Relaxed structures from a DFT study of a free-standing (001) film of 6 cation layers cut from non-polar orthorhombic (Pbcn) ZrO2; indexed on a 5.0 × 5.6 × 5.2 Å cell, bare

They can include metastable forms, forms that only their symmetry keeps from distorting, and reference structures, such as a clean host or a free molecule. Many lattices were held, and may come from another functional. Learned potentials proposed many of the starting structures, and made any amorphous part.

A film (24 O and 12 Zr atoms), relaxed in r2SCAN+rVV10:
36
Lattice="5.0287 0 0 0 5.615 0 0 0 28.5" pbc="T T F"
O 3.966 0.715 7.021
O 3.572 3.522 7.021
Zr 4.655 2.286 8.069
Zr 2.885 5.093 8.069
O 1.276 0.745 8.84
O 1.235 3.553 8.84
O 3.753 1.057 9.539
O 3.788 3.864 9.539
Zr 2.256 2.341 10.32
Zr 0.256 5.148 10.32
O 0.997 1.217 11.421
O 1.516 4.025 11.421
O 3.486 2.48 12.01
O 4.055 5.288 12.01
Zr 4.798 1.391 13.103
Zr 2.744 4.198 13.103
O 1.239 2.658 13.987
O 1.274 5.465 13.987
O 3.754 0.175 14.514
O 3.788 2.982 14.514
Zr 2.284 1.441 15.398
Zr 0.23 4.248 15.398
O 0.974 0.352 16.491
O 1.541 3.16 16.491
O 3.512 1.617 17.08
O 4.031 4.425 17.08
Zr 4.772 0.496 18.18
Zr 2.771 3.303 18.18
O 1.24 1.778 18.963
O 1.275 4.585 18.962
O 3.793 2.097 19.66
O 3.751 4.904 19.661
Zr 2.143 0.557 20.433
Zr 0.372 3.364 20.433
O 1.461 2.131 21.479
O 1.055 4.939 21.479
